Relaxed structures from a DFT study of CH3 adsorbed on Ru(0001) precovered with 1.3 PhEt per nm²

They can include metastable forms and reference structures, such as a clean host or a free molecule. Learned potentials proposed many of the starting structures, and made any amorphous part.

A slab (C17H23Ru100), relaxed in rev-vdW-DF2 with the first 50 atoms held:
140
Lattice="13.5531 0 0 -6.7765 11.7373 0 0 0 25" pbc="T T F"
Ru 0 1.565 6
Ru 2.711 1.565 6
Ru 5.421 1.565 6
Ru 8.132 1.565 6
Ru 10.842 1.565 6
Ru -1.355 3.912 6
Ru 1.355 3.912 6
Ru 4.066 3.912 6
Ru 6.777 3.912 6
Ru 9.487 3.912 6
Ru -2.711 6.26 6
Ru 0 6.26 6
Ru 2.711 6.26 6
Ru 5.421 6.26 6
Ru 8.132 6.26 6
Ru -4.066 8.607 6
Ru -1.355 8.607 6
Ru 1.355 8.607 6
Ru 4.066 8.607 6
Ru 6.776 8.607 6
Ru -5.421 10.955 6
Ru -2.711 10.955 6
Ru 0 10.955 6
Ru 2.711 10.955 6
Ru 5.421 10.955 6
Ru 1.355 0.782 8.138
Ru 4.066 0.782 8.138
Ru 6.777 0.782 8.138
Ru 9.487 0.782 8.138
Ru 12.198 0.782 8.138
Ru 0 3.13 8.138
Ru 2.711 3.13 8.138
Ru 5.421 3.13 8.138
Ru 8.132 3.13 8.138
Ru 10.843 3.13 8.138
Ru -1.355 5.477 8.138
Ru 1.355 5.477 8.138
Ru 4.066 5.477 8.138
Ru 6.777 5.477 8.138
Ru 9.487 5.477 8.138
Ru -2.711 7.825 8.138
Ru 0 7.825 8.138
Ru 2.711 7.825 8.138
Ru 5.421 7.825 8.138
Ru 8.132 7.825 8.138
Ru -4.066 10.172 8.138
Ru -1.355 10.172 8.138
Ru 1.355 10.172 8.138
Ru 4.066 10.172 8.138
Ru 6.777 10.172 8.138
Ru 2.708 1.565 10.247
Ru 8.131 6.262 10.244
Ru 1.355 8.611 10.246
Ru 0.002 1.561 10.274
Ru 5.419 1.56 10.286
Ru 8.13 1.561 10.28
Ru 10.848 1.567 10.281
Ru -1.359 3.912 10.265
Ru 1.361 3.909 10.286
Ru 4.064 3.91 10.267
Ru 6.78 3.908 10.267
Ru 9.483 3.91 10.268
Ru -2.713 6.262 10.262
Ru 0.007 6.255 10.276
Ru 2.709 6.254 10.266
Ru 5.421 6.262 10.268
Ru -4.07 8.597 10.278
Ru -1.355 8.613 10.289
Ru 4.061 8.611 10.289
Ru 6.776 8.601 10.284
Ru 0.003 10.947 10.278
Ru 2.709 10.948 10.281
Ru -5.424 10.956 10.268
Ru -2.711 10.958 10.293
Ru 5.415 10.956 10.279
Ru 6.761 0.82 12.334
Ru 9.499 0.828 12.332
Ru 12.199 0.79 12.334
Ru 5.426 3.131 12.324
Ru 8.126 3.086 12.339
Ru 10.878 3.111 12.329
Ru -0.041 3.154 12.33
Ru -1.336 5.439 12.317
Ru 1.365 5.426 12.343
Ru 4.064 5.44 12.318
Ru -2.713 7.835 12.342
Ru 5.415 7.835 12.334
Ru -4.049 10.174 12.325
Ru 4.106 10.195 12.348
Ru 6.761 10.21 12.328
Ru 1.352 0.783 12.375
Ru 4.074 0.783 12.386
Ru 2.72 3.14 12.389
Ru 6.754 5.461 12.361
Ru 9.52 5.454 12.363
Ru -0.026 7.804 12.358
Ru 2.733 7.801 12.366
Ru 8.118 7.879 12.442
Ru -1.401 10.193 12.353
Ru 1.369 10.224 12.442
C 2.688 1.577 14.033
H 1.775 1.059 14.448
C 9.45 7.035 14.403
C 0.072 9.359 14.407
H 3.579 1.052 14.476
H 2.68 2.612 14.478
C 8.148 4.926 14.475
C 9.424 5.587 14.502
C 6.922 5.678 14.502
C 6.997 7.13 14.47
C 1.408 7.268 14.473
C 0.12 7.912 14.495
C 2.62 8.04 14.506
C 2.524 9.49 14.464
C 8.251 7.837 14.592
C 1.259 10.177 14.591
H 9.626 0.833 14.675
H -3.156 7.528 14.687
H -0.885 9.836 14.687
H 3.43 10.046 14.748
H 6.631 10.211 14.675
H 8.11 3.866 14.763
H 1.459 6.212 14.768
H 6.086 7.673 14.762
H 7.103 0.348 14.908
H 10.287 5.066 14.922
H 6.031 5.214 14.933
H -0.724 7.378 14.939
H 3.516 7.591 14.943
H -4.393 9.758 14.892
C -5.155 9.12 15.393
C 1.099 11.455 15.398
C 9.136 0.535 15.628
C 7.129 9.923 15.627
H 8.899 1.468 16.16
H 6.391 9.365 16.226
H -6.198 10.861 16.155
H 3.111 11.725 16.218
H -4.72 8.848 16.375
H 0.675 11.171 16.382

A slab (C17H23Ru100), relaxed in rev-vdW-DF2 with the first 50 atoms held:
140
Lattice="13.5531 0 0 -6.7765 11.7373 0 0 0 25" pbc="T T F"
Ru 0 1.565 6
Ru 2.711 1.565 6
Ru 5.421 1.565 6
Ru 8.132 1.565 6
Ru 10.842 1.565 6
Ru -1.355 3.912 6
Ru 1.355 3.912 6
Ru 4.066 3.912 6
Ru 6.777 3.912 6
Ru 9.487 3.912 6
Ru -2.711 6.26 6
Ru 0 6.26 6
Ru 2.711 6.26 6
Ru 5.421 6.26 6
Ru 8.132 6.26 6
Ru -4.066 8.607 6
Ru -1.355 8.607 6
Ru 1.355 8.607 6
Ru 4.066 8.607 6
Ru 6.776 8.607 6
Ru -5.421 10.955 6
Ru -2.711 10.955 6
Ru 0 10.955 6
Ru 2.711 10.955 6
Ru 5.421 10.955 6
Ru 1.355 0.782 8.138
Ru 4.066 0.782 8.138
Ru 6.777 0.782 8.138
Ru 9.487 0.782 8.138
Ru 12.198 0.782 8.138
Ru 0 3.13 8.138
Ru 2.711 3.13 8.138
Ru 5.421 3.13 8.138
Ru 8.132 3.13 8.138
Ru 10.843 3.13 8.138
Ru -1.355 5.477 8.138
Ru 1.355 5.477 8.138
Ru 4.066 5.477 8.138
Ru 6.777 5.477 8.138
Ru 9.487 5.477 8.138
Ru -2.711 7.825 8.138
Ru 0 7.825 8.138
Ru 2.711 7.825 8.138
Ru 5.421 7.825 8.138
Ru 8.132 7.825 8.138
Ru -4.066 10.172 8.138
Ru -1.355 10.172 8.138
Ru 1.355 10.172 8.138
Ru 4.066 10.172 8.138
Ru 6.777 10.172 8.138
Ru 10.843 1.566 10.244
Ru 4.064 3.913 10.244
Ru -0.001 1.566 10.263
Ru 2.718 1.56 10.28
Ru 5.417 1.556 10.271
Ru 8.132 1.562 10.264
Ru -1.357 3.906 10.28
Ru 1.358 3.917 10.292
Ru 6.774 3.919 10.287
Ru 9.489 3.907 10.276
Ru -2.709 6.263 10.266
Ru -0.001 6.256 10.282
Ru 2.709 6.256 10.279
Ru 5.425 6.253 10.279
Ru 8.131 6.26 10.286
Ru -4.06 8.609 10.272
Ru -1.361 8.605 10.272
Ru 1.358 8.604 10.282
Ru 4.064 8.61 10.275
Ru 6.779 8.608 10.28
Ru -5.423 10.951 10.268
Ru -2.716 10.955 10.278
Ru 0.002 10.96 10.27
Ru 2.721 10.953 10.267
Ru 5.418 10.951 10.274
Ru 1.366 0.742 12.32
Ru 4.067 0.732 12.348
Ru 6.773 0.786 12.318
Ru 0 3.142 12.341
Ru 8.131 3.139 12.338
Ru -1.346 5.509 12.328
Ru 9.478 5.516 12.33
Ru -2.743 7.809 12.334
Ru 2.735 7.849 12.328
Ru 8.134 7.83 12.343
Ru 5.434 7.868 12.329
Ru 4.075 10.126 12.341
Ru -4.081 10.178 12.34
Ru 6.811 10.151 12.334
Ru 9.463 0.763 12.364
Ru 12.227 0.763 12.367
Ru 2.684 3.108 12.367
Ru 5.447 3.108 12.364
Ru 10.84 3.18 12.415
Ru 1.311 5.495 12.356
Ru 4.07 5.525 12.411
Ru 6.823 5.505 12.355
Ru 0.003 7.836 12.364
Ru 1.319 10.148 12.355
Ru -1.336 10.172 12.362
C 0.002 9.388 14.068
C 9.623 2.413 14.432
C 12.083 2.373 14.432
C 2.806 4.705 14.433
C 5.269 4.733 14.438
C 10.819 0.237 14.474
C 12.085 0.924 14.508
C 9.577 0.963 14.503
C 4.059 2.565 14.477
C 2.801 3.26 14.513
C 5.306 3.284 14.507
H -0.02 8.343 14.483
H -0.904 9.906 14.483
H 0.892 9.885 14.531
C 10.864 3.147 14.557
C 4.031 5.473 14.552
H -0.539 2.889 14.721
H 8.708 2.956 14.724
H 1.874 5.223 14.716
H 6.189 5.269 14.725
H 4.069 1.506 14.769
H 4.029 10.916 14.768
H 12.95 0.417 14.941
H 8.696 0.491 14.946
H 1.934 2.756 14.947
H 6.18 2.802 14.951
H -1.778 5.044 14.98
H 10.009 5.068 14.995
H 3.132 7.376 14.971
H 4.899 7.381 15.014
C 10.886 4.462 15.298
C 4.011 6.785 15.3
C 10.895 4.271 16.82
C 3.974 6.586 16.821
H -1.775 3.698 17.141
H 3.078 6.023 17.125
H 10 3.724 17.154
H 4.857 6.027 17.166
H -2.641 5.243 17.334
H 3.96 7.555 17.342

A slab (C17H23Ru100), relaxed in rev-vdW-DF2 with the first 50 atoms held:
140
Lattice="13.5531 0 0 -6.7765 11.7373 0 0 0 25" pbc="T T F"
Ru 0 1.565 6
Ru 2.711 1.565 6
Ru 5.421 1.565 6
Ru 8.132 1.565 6
Ru 10.842 1.565 6
Ru -1.355 3.912 6
Ru 1.355 3.912 6
Ru 4.066 3.912 6
Ru 6.777 3.912 6
Ru 9.487 3.912 6
Ru -2.711 6.26 6
Ru 0 6.26 6
Ru 2.711 6.26 6
Ru 5.421 6.26 6
Ru 8.132 6.26 6
Ru -4.066 8.607 6
Ru -1.355 8.607 6
Ru 1.355 8.607 6
Ru 4.066 8.607 6
Ru 6.776 8.607 6
Ru -5.421 10.955 6
Ru -2.711 10.955 6
Ru 0 10.955 6
Ru 2.711 10.955 6
Ru 5.421 10.955 6
Ru 1.355 0.782 8.138
Ru 4.066 0.782 8.138
Ru 6.777 0.782 8.138
Ru 9.487 0.782 8.138
Ru 12.198 0.782 8.138
Ru 0 3.13 8.138
Ru 2.711 3.13 8.138
Ru 5.421 3.13 8.138
Ru 8.132 3.13 8.138
Ru 10.843 3.13 8.138
Ru -1.355 5.477 8.138
Ru 1.355 5.477 8.138
Ru 4.066 5.477 8.138
Ru 6.777 5.477 8.138
Ru 9.487 5.477 8.138
Ru -2.711 7.825 8.138
Ru 0 7.825 8.138
Ru 2.711 7.825 8.138
Ru 5.421 7.825 8.138
Ru 8.132 7.825 8.138
Ru -4.066 10.172 8.138
Ru -1.355 10.172 8.138
Ru 1.355 10.172 8.138
Ru 4.066 10.172 8.138
Ru 6.777 10.172 8.138
Ru 10.844 1.568 10.243
Ru 5.42 6.258 10.245
Ru -0.003 1.568 10.272
Ru 2.712 1.561 10.283
Ru 5.419 1.561 10.283
Ru 8.137 1.564 10.279
Ru -1.356 3.907 10.279
Ru 1.358 3.913 10.281
Ru 4.07 3.916 10.282
Ru 6.772 3.917 10.288
Ru 9.489 3.912 10.263
Ru -2.706 6.261 10.268
Ru 0 6.254 10.278
Ru 2.714 6.261 10.281
Ru 8.135 6.264 10.273
Ru -4.057 8.612 10.281
Ru -1.358 8.606 10.272
Ru 1.358 8.601 10.288
Ru 4.063 8.605 10.288
Ru 6.786 8.605 10.274
Ru 5.421 10.95 10.263
Ru -5.422 10.956 10.269
Ru -2.716 10.959 10.268
Ru -0.001 10.96 10.266
Ru 2.721 10.955 10.27
Ru 1.389 0.759 12.329
Ru 4.064 0.779 12.337
Ru 6.745 0.814 12.327
Ru 0.035 3.149 12.349
Ru 2.68 3.099 12.335
Ru 5.431 3.074 12.347
Ru 8.122 3.129 12.337
Ru -1.355 5.511 12.332
Ru 1.314 5.465 12.334
Ru 9.515 5.507 12.32
Ru -2.738 7.804 12.334
Ru 8.187 7.853 12.344
Ru 1.327 10.142 12.35
Ru -4.081 10.18 12.338
Ru 4.066 10.166 12.331
Ru 6.817 10.183 12.321
Ru 9.464 0.765 12.367
Ru 12.229 0.763 12.37
Ru 10.841 3.18 12.41
Ru 4.024 5.439 12.443
Ru 6.803 5.47 12.362
Ru 0.001 7.834 12.367
Ru 2.709 7.83 12.353
Ru 5.432 7.861 12.361
Ru -1.338 10.168 12.362
C -0.012 9.397 14.06
C 12.085 2.349 14.428
C 9.621 2.378 14.433
C 4.087 6.993 14.399
C 10.827 0.21 14.474
C 9.581 0.932 14.51
C 12.091 0.903 14.51
C 10.862 3.12 14.548
C 5.249 4.831 14.47
C 6.54 5.5 14.502
C 6.568 6.939 14.477
C 5.351 7.702 14.499
H -0.031 8.359 14.491
H -0.912 9.925 14.48
H 0.886 9.902 14.506
C 4.006 5.554 14.593
H -0.534 2.865 14.708
H 8.7 2.908 14.726
H 2.747 2.964 14.662
H 3.184 7.564 14.684
H 5.246 3.768 14.754
H 7.498 7.444 14.772
H 4.035 10.891 14.774
H 12.963 0.404 14.941
H 8.699 0.457 14.946
H 1.892 5.381 14.924
H 5.364 8.706 14.931
H -1.783 5.014 14.991
H 7.383 4.971 14.954
H 10.008 5.037 15.001
C 10.883 4.428 15.303
C 2.831 5.032 15.404
C 2.769 3.528 15.62
H 3.63 3.152 16.193
H 1.853 3.254 16.164
H 2.868 5.531 16.393
C 10.892 4.224 16.823
H -1.773 3.655 17.138
H 10.002 3.667 17.154
H -2.649 5.191 17.347

A slab (C17H23Ru100), relaxed in rev-vdW-DF2 with the first 50 atoms held:
140
Lattice="13.5531 0 0 -6.7765 11.7373 0 0 0 25" pbc="T T F"
Ru 0 1.565 6
Ru 2.711 1.565 6
Ru 5.421 1.565 6
Ru 8.132 1.565 6
Ru 10.842 1.565 6
Ru -1.355 3.912 6
Ru 1.355 3.912 6
Ru 4.066 3.912 6
Ru 6.777 3.912 6
Ru 9.487 3.912 6
Ru -2.711 6.26 6
Ru 0 6.26 6
Ru 2.711 6.26 6
Ru 5.421 6.26 6
Ru 8.132 6.26 6
Ru -4.066 8.607 6
Ru -1.355 8.607 6
Ru 1.355 8.607 6
Ru 4.066 8.607 6
Ru 6.776 8.607 6
Ru -5.421 10.955 6
Ru -2.711 10.955 6
Ru 0 10.955 6
Ru 2.711 10.955 6
Ru 5.421 10.955 6
Ru 1.355 0.782 8.138
Ru 4.066 0.782 8.138
Ru 6.777 0.782 8.138
Ru 9.487 0.782 8.138
Ru 12.198 0.782 8.138
Ru 0 3.13 8.138
Ru 2.711 3.13 8.138
Ru 5.421 3.13 8.138
Ru 8.132 3.13 8.138
Ru 10.843 3.13 8.138
Ru -1.355 5.477 8.138
Ru 1.355 5.477 8.138
Ru 4.066 5.477 8.138
Ru 6.777 5.477 8.138
Ru 9.487 5.477 8.138
Ru -2.711 7.825 8.138
Ru 0 7.825 8.138
Ru 2.711 7.825 8.138
Ru 5.421 7.825 8.138
Ru 8.132 7.825 8.138
Ru -4.066 10.172 8.138
Ru -1.355 10.172 8.138
Ru 1.355 10.172 8.138
Ru 4.066 10.172 8.138
Ru 6.777 10.172 8.138
Ru 9.487 3.911 10.245
Ru 2.711 6.264 10.247
Ru -2.712 10.957 10.242
Ru -0.001 1.567 10.277
Ru 2.714 1.559 10.275
Ru 5.422 1.563 10.268
Ru 8.139 1.566 10.291
Ru 10.838 1.567 10.28
Ru -1.36 3.913 10.273
Ru 1.357 3.916 10.286
Ru 4.065 3.913 10.268
Ru 6.774 3.916 10.271
Ru -2.706 6.252 10.291
Ru 0.005 6.255 10.29
Ru 5.416 6.26 10.287
Ru 8.125 6.26 10.278
Ru -4.066 8.605 10.261
Ru -1.358 8.605 10.272
Ru 1.358 8.607 10.265
Ru 4.061 8.606 10.276
Ru 6.777 8.609 10.266
Ru -5.417 10.957 10.274
Ru -0.002 10.959 10.279
Ru 2.713 10.957 10.282
Ru 5.422 10.953 10.282
Ru 12.234 0.744 12.328
Ru 1.318 0.807 12.35
Ru 6.786 0.779 12.339
Ru 0.045 3.121 12.329
Ru 2.706 3.132 12.324
Ru 5.402 3.164 12.318
Ru 6.733 5.504 12.342
Ru -2.693 7.812 12.334
Ru -0.007 7.815 12.321
Ru 5.463 7.844 12.332
Ru 8.094 7.833 12.322
Ru 1.393 10.165 12.325
Ru 4.072 10.174 12.339
Ru 6.744 10.157 12.332
Ru 9.489 0.728 12.357
Ru 4.075 0.83 12.41
Ru 8.103 3.119 12.37
Ru 10.89 3.102 12.416
Ru -1.312 5.503 12.353
Ru 1.356 5.474 12.388
Ru 4.075 5.471 12.382
Ru 9.483 5.507 12.365
Ru 2.707 7.834 12.383
Ru -4.093 10.152 12.367
Ru -1.325 10.154 12.365
C 2.735 6.275 14.033
C 5.283 0.03 14.434
C 9.612 2.43 14.433
C 10.831 4.568 14.432
C -3.958 11.728 14.429
C 4.038 0.766 14.548
C 8.343 3.131 14.509
C 8.35 4.569 14.482
C 9.585 5.306 14.508
H 1.837 5.758 14.473
H 3.639 5.76 14.466
H 2.74 7.316 14.466
C -2.69 9.596 14.477
C -3.957 10.282 14.51
C -1.448 10.321 14.511
C 10.876 3.126 14.556
H 1.882 0.501 14.709
H 6.202 0.564 14.727
H 9.609 1.364 14.715
H -1.804 5.113 14.712
H 7.432 5.095 14.777
H -2.668 8.538 14.772
H 9.591 6.307 14.947
H -4.828 9.778 14.936
H -0.562 9.843 14.934
H 12.089 1.411 14.996
H 7.489 2.618 14.959
H 3.12 2.659 14.969
H 4.886 2.687 14.998
H -0.578 2.941 14.963
C 4.008 2.079 15.295
C 12.023 2.476 15.293
C 3.982 1.887 16.817
C 11.878 2.593 16.816
H 3.091 1.318 17.126
H -1.709 3.648 17.129
H 4.869 1.333 17.161
H 10.953 2.107 17.162
H -0.827 2.113 17.326
H 3.962 2.857 17.334
